Relaxed structures: I4/mcm Ni2B(211) on C2/c Cu6Sn5(001)

3 cells of Ni2B(211) on 2 of Cu6Sn5(001), with [01-1] along [1-10]; the film is strained by +1.6% and −0.4% in the plane and −0.5% along its normal. The learned potential PET-MAD placed the film on the substrate, for up to three pairs of terminations. DFT then relaxed up to 6 Å on each side of the interface, with the rest of the substrate held and the rest of the film rigid, and the same atoms of each slab alone.

The interface (36 B, 36 Cu, 72 Ni and 30 Sn atoms), relaxed in r2SCAN+rVV10:
174
Lattice="6.56 0 0 -1.4232 12.0727 0 0 0 38.4" pbc="T T F"
Sn 1.587 3.799 6.669
Sn 4.156 9.835 6.669
Sn 4.803 4.57 7.038
Sn 0.812 10.607 7.038
Cu 1.847 1.244 7.127
Cu 4.415 7.28 7.127
Cu 2.464 5.966 7.927
Cu 5.032 12.002 7.927
Sn 4.262 1.528 8.048
Sn 0.27 7.565 8.048
Cu 0.397 4.874 8.859
Cu 2.966 10.91 8.859
Cu 2.182 0.039 9.314
Sn 0.672 2.216 9.271
Cu 4.751 6.075 9.314
Sn 3.241 8.252 9.271
Cu 4.99 3.558 9.714
Cu 0.998 9.594 9.714
Sn 2.64 4.69 10.285
Sn 5.208 10.727 10.285
Cu 3.126 2.066 10.592
Cu -0.866 8.103 10.592
Sn -0.385 5.513 11.406
Sn 2.183 11.55 11.406
Cu 1.225 0.81 11.656
Cu 3.793 6.846 11.656
Sn 5.414 2.176 11.944
Sn 1.422 8.213 11.944
Cu 1.909 5.568 12.713
Cu 4.477 11.604 12.713
Sn 2.382 2.922 13.04
Sn 4.95 8.958 13.04
Cu 0.005 4.127 13.63
Cu 2.574 10.164 13.63
Cu 0.27 1.588 14.085
Sn 4.279 5.446 14.085
Cu 2.839 7.624 14.085
Sn 0.288 11.482 14.085
Cu 4.597 2.826 14.54
Cu 0.606 8.862 14.54
Sn 4.802 0.165 15.089
Sn 0.76 6.23 15.134
Cu 2.552 1.647 15.422
Cu 5.093 7.745 15.444
Sn 0.245 3.075 16.229
Sn 2.838 9.14 16.179
Cu 0.667 0.369 16.43
Cu 3.176 6.452 16.451
Sn 3.346 3.755 16.805
Sn -0.337 9.785 16.998
Cu 3.929 11.192 17.433
Cu 1.235 5.243 17.507
Sn 3.11 0.534 17.746
Sn 5.54 6.789 17.846
Cu 5.437 4.076 18.212
Cu 1.872 9.885 18.479
Sn 0.12 0.943 19.049
Sn 2.115 7.276 19.169
Cu 3.333 4.208 19.485
Cu -0.118 8.686 19.718
Sn 4.164 10.206 19.806
Cu 2.414 1.881 19.898
Sn 0.715 4.428 19.872
Cu 0.826 11.505 19.923
Cu 4.871 2.353 20.056
Cu 4.539 6.309 20.112
B 3.753 0.966 21.375
Ni 0.067 6.617 21.417
Ni 0.461 2.505 21.464
B 3.368 5.036 21.463
B 2.847 8.977 21.524
Ni -0.543 10.527 21.53
Ni 5.705 0.312 21.593
Ni 5.302 4.357 21.643
Ni 2.724 6.961 21.681
Ni 4.783 8.337 21.683
Ni 2.331 10.927 21.7
Ni 3.257 3.017 21.792
Ni 1.841 0.653 22.083
Ni 0.931 8.768 22.083
B 5.126 2.244 22.237
Ni 1.417 4.749 22.203
B 4.709 6.292 22.249
B 4.185 10.297 22.36
B -0.004 3.498 23.201
B -0.453 7.533 23.188
B -0.964 11.556 23.206
Ni 3.82 1.045 23.393
Ni 3.397 5.092 23.45
Ni 2.874 9.095 23.484
Ni -0.084 1.425 23.658
Ni 1.924 2.78 23.722
Ni -0.529 5.48 23.68
Ni 1.482 6.832 23.711
Ni -1.009 9.478 23.722
Ni 0.995 10.847 23.696
Ni 4.638 3.209 24.024
Ni 4.176 7.253 24.031
Ni 3.669 11.287 24.051
B 1.864 0.739 24.172
B 1.422 4.775 24.237
B 0.919 8.79 24.188
B 3.275 2.025 25.165
B 2.815 6.064 25.186
B 2.322 10.095 25.195
Ni 0.057 3.575 25.313
Ni -0.409 7.599 25.318
Ni -0.888 11.625 25.311
Ni 2.751 3.984 25.636
Ni 2.27 8.012 25.643
Ni 1.787 12.045 25.627
Ni 5.215 1.302 25.659
Ni 4.749 5.325 25.663
Ni 4.263 9.348 25.675
Ni 1.334 1.708 25.969
Ni 0.861 5.739 25.975
Ni 0.385 9.763 25.97
B 4.677 3.272 26.144
B 4.203 7.296 26.144
B 3.728 11.321 26.144
B -0.015 0.519 27.107
B -0.489 4.543 27.107
B -0.964 8.568 27.107
Ni 3.324 2.08 27.267
Ni 2.849 6.104 27.267
Ni 2.375 10.128 27.267
Ni 6.009 2.497 27.575
Ni 1.453 3.823 27.594
Ni 5.535 6.521 27.575
Ni 0.979 7.847 27.594
Ni 5.061 10.545 27.575
Ni 0.504 11.871 27.594
Ni 4.597 0.217 27.914
Ni 4.123 4.242 27.914
Ni 3.648 8.266 27.914
B 1.37 1.743 28.057
B 0.895 5.768 28.057
B 0.421 9.792 28.057
B 2.809 3.055 29.075
B 2.334 7.08 29.075
B 1.86 11.104 29.075
Ni 0.013 0.597 29.202
Ni -0.461 4.621 29.202
Ni -0.936 8.645 29.202
Ni 2.703 0.998 29.522
Ni 4.718 2.336 29.524
Ni 2.229 5.022 29.522
Ni 4.243 6.36 29.524
Ni 1.754 9.046 29.522
Ni 3.769 10.384 29.524
Ni 0.852 2.76 29.765
Ni 0.377 6.784 29.765
Ni -0.097 10.808 29.765
B 4.619 0.229 30
B 4.144 4.253 30
B 3.67 8.277 30
B 6.181 1.615 31.195
Ni 2.802 3.086 31.16
B 5.706 5.639 31.195
Ni 2.328 7.11 31.16
B 5.232 9.663 31.195
Ni 1.853 11.134 31.16
Ni 1.44 0.888 31.523
Ni 5.524 3.524 31.461
Ni 0.965 4.912 31.523
Ni 5.049 7.548 31.461
Ni 0.491 8.936 31.523
Ni 4.575 11.572 31.461
Ni 4.263 1.238 31.642
Ni 3.788 5.262 31.642
Ni 3.314 9.286 31.642
B 0.874 2.866 31.761
B 0.4 6.891 31.761
B -0.075 10.915 31.761

The strained slab of I4/mcm Ni2B(211) alone (36 B and 72 Ni atoms), relaxed in r2SCAN+rVV10:
108
Lattice="6.56 0 0 -1.4232 12.0727 0 0 0 24" pbc="T T F"
B 3.815 0.939 6.87
B 3.341 4.963 6.87
B 2.866 8.987 6.87
Ni 0.426 2.559 6.977
Ni -0.048 6.583 6.977
Ni -0.522 10.607 6.977
Ni 5.73 0.272 7.143
Ni 3.239 2.914 7.093
Ni 5.255 4.296 7.143
Ni 2.765 6.939 7.093
Ni 4.781 8.32 7.143
Ni 2.29 10.963 7.093
B 5.068 2.183 7.413
B 4.594 6.207 7.413
B 4.119 10.232 7.413
Ni 1.884 0.706 7.468
Ni 1.41 4.731 7.468
Ni 0.936 8.755 7.468
B 0.058 3.547 8.627
B -0.416 7.572 8.627
B -0.891 11.596 8.627
Ni 3.824 1.041 8.85
Ni 3.349 5.065 8.85
Ni 2.875 9.089 8.85
Ni -0.037 1.449 9.086
Ni 1.983 2.799 9.084
Ni -0.512 5.474 9.086
Ni 1.508 6.823 9.084
Ni -0.986 9.498 9.086
Ni 1.034 10.847 9.084
Ni 4.667 3.198 9.393
Ni 4.192 7.223 9.393
Ni 3.718 11.247 9.393
B 1.875 0.737 9.557
B 1.401 4.761 9.557
B 0.926 8.785 9.557
B 3.306 2.047 10.573
B 2.832 6.071 10.573
B 2.357 10.095 10.573
Ni 0.076 3.561 10.704
Ni -0.398 7.585 10.704
Ni -0.873 11.609 10.704
Ni 5.232 1.296 11.042
Ni 2.756 3.99 11.027
Ni 4.758 5.32 11.042
Ni 2.281 8.014 11.027
Ni 4.284 9.345 11.042
Ni 1.807 12.038 11.027
Ni 1.351 1.707 11.348
Ni 0.876 5.731 11.348
Ni 0.402 9.755 11.348
B 4.689 3.271 11.522
B 4.215 7.295 11.522
B 3.74 11.32 11.522
B -0.003 0.518 12.484
B -0.477 4.543 12.484
B -0.952 8.567 12.484
Ni 3.336 2.079 12.645
Ni 2.861 6.103 12.645
Ni 2.387 10.127 12.645
Ni 6.022 2.495 12.953
Ni 1.465 3.822 12.971
Ni 5.547 6.52 12.953
Ni 0.991 7.846 12.971
Ni 5.073 10.544 12.953
Ni 0.516 11.87 12.971
Ni 4.609 0.216 13.291
Ni 4.135 4.24 13.291
Ni 3.66 8.265 13.291
B 1.382 1.742 13.435
B 0.907 5.766 13.435
B 0.433 9.791 13.435
B 2.821 3.054 14.453
B 2.346 7.079 14.453
B 1.872 11.103 14.453
Ni 0.025 0.596 14.58
Ni -0.449 4.62 14.58
Ni -0.924 8.644 14.58
Ni 2.715 0.996 14.9
Ni 4.73 2.335 14.901
Ni 2.241 5.021 14.9
Ni 4.255 6.359 14.901
Ni 1.767 9.045 14.9
Ni 3.781 10.383 14.901
Ni 0.864 2.759 15.143
Ni 0.39 6.783 15.143
Ni -0.085 10.807 15.143
B 4.631 0.228 15.378
B 4.156 4.252 15.378
B 3.682 8.277 15.378
Ni 2.814 3.085 16.537
Ni 2.34 7.109 16.537
Ni 1.866 11.133 16.537
B 6.193 1.614 16.573
B 5.718 5.638 16.573
B 5.244 9.662 16.573
Ni 5.536 3.523 16.838
Ni 5.062 7.547 16.838
Ni 4.587 11.572 16.838
Ni 1.452 0.887 16.901
Ni 0.977 4.911 16.901
Ni 0.503 8.935 16.901
Ni 4.275 1.237 17.02
Ni 3.801 5.261 17.02
Ni 3.326 9.285 17.02
B 0.886 2.865 17.139
B 0.412 6.89 17.139
B -0.063 10.914 17.139

The interface (36 B, 36 Cu, 72 Ni and 30 Sn atoms), relaxed in r2SCAN+rVV10:
174
Lattice="6.56 0 0 -1.4232 12.0727 0 0 0 38.4" pbc="T T F"
Sn 4.17 1.441 6.701
Sn 0.178 7.477 6.701
Cu 6.415 0.147 6.76
Cu 2.423 6.183 6.76
Cu 0.403 4.924 7.465
Cu 2.971 10.961 7.465
Sn 0.806 2.334 7.725
Sn 3.375 8.371 7.725
Cu 2.165 0.054 7.788
Cu 4.733 6.09 7.788
Cu 5.015 3.541 8.174
Cu 1.023 9.578 8.174
Sn 2.697 4.676 8.805
Sn 5.266 10.712 8.805
Cu 3.143 2.069 9.161
Cu -0.849 8.105 9.161
Sn -0.437 5.519 9.931
Sn 2.131 11.555 9.931
Cu 1.203 0.836 10.18
Cu 3.772 6.873 10.18
Sn 5.463 2.166 10.412
Sn 1.472 8.202 10.412
Cu 1.897 5.558 11.221
Cu 4.466 11.594 11.221
Sn 2.382 2.922 11.549
Sn 4.95 8.958 11.549
Cu 0.005 4.127 12.139
Cu 2.574 10.164 12.139
Cu 0.27 1.588 12.594
Sn 4.279 5.446 12.594
Cu 2.839 7.624 12.594
Sn 0.288 11.482 12.594
Cu 4.597 2.826 13.05
Cu 0.606 8.862 13.05
Sn 4.776 0.167 13.639
Sn 0.785 6.204 13.639
Cu 2.527 1.638 13.966
Cu 5.095 7.674 13.966
Sn 0.283 3.122 14.735
Sn 2.852 9.158 14.735
Cu 0.606 0.34 14.965
Cu 3.188 6.425 15.006
Sn 3.401 3.761 15.272
Sn -0.48 9.725 15.314
Cu 1.223 5.231 16.064
Cu 3.811 11.212 16.057
Sn 2.968 0.546 16.325
Sn 5.529 6.63 16.445
Cu 5.655 4.01 16.86
Cu 1.82 10.048 17.125
Sn 6.027 1.411 17.275
Sn 2.181 7.429 17.349
Cu -0.589 11.238 17.421
Cu 3.387 5.185 17.587
Cu 3.663 2.724 17.68
Cu -0.247 8.729 17.798
Cu 1.731 1.257 18.616
Sn 3.982 9.912 18.772
Cu 4.645 7.415 19.216
Sn 1.599 3.672 19.414
Sn 5.345 4.606 19.361
Sn 0.815 10.813 19.557
Cu 6.474 0.067 19.792
Sn 4.031 1.341 19.781
Sn 0.685 7.435 19.873
Cu 3.033 5.827 20.042
Ni 1.696 1.392 21.297
B 3.966 11.008 21.341
Ni 1.069 5.337 21.42
B 4.328 6.972 21.384
Ni 4.497 9.037 21.417
B 4.841 2.967 21.483
Ni 0.75 9.372 21.555
Ni 2.894 3.617 21.709
Ni 2.466 7.665 21.747
Ni 2.001 11.642 21.69
Ni 5.415 1 21.764
Ni 4.887 5 21.75
Ni -0.675 11.259 22.009
Ni 0.221 3.153 22.079
Ni -0.333 7.209 22.124
B 2.701 9.742 22.103
B 2.977 5.688 22.248
B 3.471 1.677 22.305
B 2.074 0.409 23.14
B 1.557 4.392 23.199
B 1.064 8.387 23.274
Ni 4.284 6.87 23.415
Ni 3.892 10.903 23.361
Ni 4.801 2.853 23.451
Ni -0.866 9.148 23.632
Ni 0.152 1.081 23.684
Ni 2.123 2.436 23.678
Ni -0.362 5.117 23.691
Ni 1.634 6.451 23.676
Ni 1.176 10.5 23.671
Ni 4.006 0.663 24.022
Ni 3.5 4.7 24.017
Ni 3.025 8.76 23.984
B -0.728 11.194 24.129
B 0.197 3.148 24.165
B -0.31 7.178 24.193
B 4.393 9.913 25.132
B 5.357 1.85 25.166
B 4.874 5.895 25.152
Ni 2.012 0.321 25.286
Ni 1.527 4.343 25.298
Ni 1.055 8.376 25.308
Ni 3.416 2.598 25.642
Ni 5.411 3.934 25.617
Ni 2.94 6.63 25.637
Ni 4.939 7.972 25.607
Ni 2.472 10.649 25.637
Ni 4.476 11.969 25.6
Ni 0.737 2.18 25.945
Ni -0.218 10.236 25.932
Ni 0.261 6.21 25.95
B 3.956 0.627 26.116
B 3.482 4.651 26.116
B 3.007 8.676 26.116
B 2.088 3.38 27.079
B 1.614 7.404 27.079
B 1.139 11.428 27.079
Ni 5.309 1.82 27.239
Ni 4.835 5.844 27.239
Ni 4.361 9.868 27.239
Ni 2.624 1.403 27.547
Ni 2.149 5.427 27.547
Ni 1.675 9.451 27.547
Ni 0.62 0.076 27.566
Ni 0.146 4.101 27.566
Ni -0.329 8.125 27.566
Ni 4.036 3.682 27.886
Ni 3.562 7.706 27.886
Ni 3.087 11.731 27.886
B 0.703 2.156 28.029
B 0.229 6.18 28.029
B -0.245 10.204 28.029
B 5.825 0.844 29.047
B 5.35 4.868 29.047
B 4.876 8.892 29.047
Ni 2.06 3.303 29.174
Ni 1.586 7.327 29.174
Ni 1.111 11.351 29.174
Ni 3.916 1.564 29.496
Ni 5.93 2.902 29.494
Ni 3.441 5.588 29.496
Ni 5.455 6.926 29.494
Ni 2.967 9.612 29.496
Ni 4.981 10.95 29.494
Ni 1.221 1.14 29.737
Ni 0.747 5.164 29.737
Ni 0.273 9.188 29.737
B 4.015 3.67 29.972
B 3.54 7.694 29.972
B 3.066 11.719 29.972
Ni 5.831 0.813 31.132
Ni 5.356 4.838 31.132
Ni 4.882 8.862 31.132
B 2.452 2.284 31.168
B 1.978 6.309 31.168
B 1.504 10.333 31.168
Ni 3.109 0.375 31.433
Ni 2.635 4.399 31.433
Ni 2.16 8.424 31.433
Ni 0.633 3.012 31.495
Ni 0.159 7.036 31.495
Ni -0.315 11.06 31.495
Ni 4.37 2.661 31.614
Ni 3.896 6.686 31.614
Ni 3.421 10.71 31.614
B 1.199 1.033 31.733
B 0.725 5.057 31.733
B 0.25 9.081 31.733

The interface (36 B, 36 Cu, 72 Ni and 30 Sn atoms), relaxed in r2SCAN+rVV10:
174
Lattice="6.56 0 0 -1.4232 12.0727 0 0 0 38.4" pbc="T T F"
Sn 4.397 1.266 6.617
Sn 0.406 7.302 6.617
Cu 0.328 4.803 7.243
Cu 2.897 10.84 7.243
Sn 0.758 2.23 7.463
Sn 3.326 8.266 7.463
Cu 2.195 0.068 7.568
Cu 4.763 6.104 7.568
Cu 4.937 3.542 7.928
Cu 0.946 9.578 7.928
Sn 2.634 4.811 8.347
Sn 5.202 10.848 8.347
Cu 3.103 2.123 8.892
Cu -0.889 8.159 8.892
Sn -0.434 5.542 9.7
Sn 2.135 11.579 9.7
Cu 1.204 0.843 9.921
Cu 3.773 6.88 9.921
Sn 5.445 2.159 10.133
Sn 1.453 8.196 10.133
Cu 1.907 5.558 10.919
Cu 4.475 11.595 10.919
Sn 2.377 2.969 11.269
Sn 4.946 9.005 11.269
Cu 0.005 4.127 11.859
Cu 2.574 10.164 11.859
Cu 0.27 1.588 12.314
Sn 4.279 5.446 12.314
Cu 2.839 7.624 12.314
Sn 0.288 11.482 12.314
Cu 4.597 2.826 12.769
Cu 0.606 8.862 12.769
Sn 4.776 0.167 13.359
Sn 0.785 6.204 13.359
Cu 2.527 1.638 13.686
Cu 5.095 7.674 13.686
Sn 0.283 3.122 14.455
Sn 2.852 9.158 14.455
Cu 0.612 0.405 14.742
Cu 3.181 6.441 14.742
Sn 3.478 3.77 15.018
Sn -0.489 9.75 15.013
Cu 1.253 5.228 15.777
Cu 3.824 11.242 15.762
Sn 2.994 0.608 16.093
Sn 5.538 6.671 16.135
Cu 5.687 4.034 16.629
Cu 1.73 10.061 16.674
Cu -0.449 11.308 17.118
Sn 6.056 1.383 17.171
Sn 2.07 7.439 17.157
Cu 3.526 5.288 17.327
Cu 3.763 2.685 17.494
Cu -0.219 8.741 17.578
Sn 1.424 3.795 18.015
Sn 4.021 9.983 18.079
Cu 1.733 1.253 18.606
Cu 4.339 7.405 18.612
Sn 5.097 4.368 19.323
Sn 0.479 10.755 19.477
Cu 6.217 0.054 19.799
Sn 4.011 1.567 19.834
Sn 0.13 7.54 19.83
Cu 3.151 5.852 20.037
Cu 0.833 5.004 20.086
Cu 2.907 9.853 20.25
Ni 5.386 6.045 21.43
Ni 5.893 2.055 21.506
B 2.201 4.507 21.509
Ni 5.014 10.155 21.51
B 2.673 0.477 21.584
B 1.789 8.566 21.564
Ni 2.098 2.414 21.672
Ni 4.107 3.818 21.704
Ni 3.701 7.875 21.665
Ni 1.63 6.55 21.802
Ni 1.166 10.506 21.841
Ni 3.194 11.908 21.774
Ni 0.758 0.247 22.123
Ni 0.223 4.204 22.241
Ni -0.232 8.284 22.214
B 3.512 5.792 22.259
B 3.117 9.8 22.331
B 4.01 1.779 22.384
B 4.944 7.028 23.207
B 5.421 3.008 23.254
B 4.515 11.08 23.255
Ni 2.7 0.564 23.537
Ni 2.233 4.593 23.49
Ni 1.761 8.618 23.531
Ni 0.833 2.318 23.745
Ni 4.88 4.986 23.71
Ni 4.429 9 23.721
Ni 5.385 0.97 23.77
Ni 0.327 6.337 23.776
Ni -0.139 10.369 23.786
Ni 3.501 2.748 24.1
Ni 3.035 6.756 24.069
Ni 2.578 10.786 24.089
B 0.743 0.265 24.239
B 0.277 4.294 24.27
B -0.191 8.31 24.282
B 2.147 1.563 25.247
B 1.674 5.58 25.233
B 1.213 9.613 25.254
Ni 5.497 3.096 25.368
Ni 5.012 7.117 25.359
Ni 4.548 11.144 25.375
Ni 4.09 0.819 25.728
Ni 1.616 3.511 25.691
Ni 3.618 4.846 25.715
Ni 1.147 7.53 25.7
Ni 3.151 8.865 25.718
Ni 0.669 11.558 25.701
Ni 0.21 1.234 26.025
Ni -0.272 5.256 26.031
Ni -0.744 9.277 26.033
B 3.55 2.79 26.201
B 3.076 6.814 26.201
B 2.601 10.839 26.201
B 5.418 0.037 27.163
B 4.944 4.061 27.163
B 4.469 8.086 27.163
Ni 2.197 1.598 27.324
Ni 1.722 5.622 27.324
Ni 1.248 9.646 27.324
Ni 4.882 2.014 27.631
Ni 4.408 6.039 27.631
Ni 3.934 10.063 27.631
Ni 0.326 3.341 27.651
Ni -0.148 7.365 27.651
Ni -0.623 11.389 27.651
Ni 2.996 3.759 27.971
Ni 2.521 7.784 27.971
Ni 2.047 11.808 27.971
B 0.243 1.261 28.114
B -0.232 5.285 28.114
B -0.706 9.31 28.114
B 1.682 2.573 29.132
B 1.207 6.598 29.132
B 0.733 10.622 29.132
Ni 5.446 0.115 29.259
Ni 4.971 4.139 29.259
Ni 4.497 8.163 29.259
Ni 1.576 0.515 29.579
Ni 3.59 1.853 29.581
Ni 1.102 4.54 29.579
Ni 3.116 5.878 29.581
Ni 0.627 8.564 29.579
Ni 2.642 9.902 29.581
Ni 6.285 2.277 29.822
Ni 5.81 6.302 29.822
Ni 5.336 10.326 29.822
B 3.017 3.771 30.057
B 2.543 7.795 30.057
B 2.068 11.82 30.057
Ni 1.675 2.604 31.216
Ni 1.201 6.628 31.216
Ni 0.726 10.652 31.216
B 5.054 1.133 31.252
B 4.579 5.157 31.252
B 4.105 9.181 31.252
Ni 4.397 3.042 31.517
Ni 3.922 7.066 31.517
Ni 3.448 11.091 31.517
Ni 0.313 0.406 31.579
Ni -0.162 4.43 31.579
Ni -0.636 8.454 31.579
Ni 3.136 0.756 31.699
Ni 2.661 4.78 31.699
Ni 2.187 8.804 31.699
B -0.253 2.385 31.818
B -0.728 6.409 31.818
B -1.202 10.433 31.818
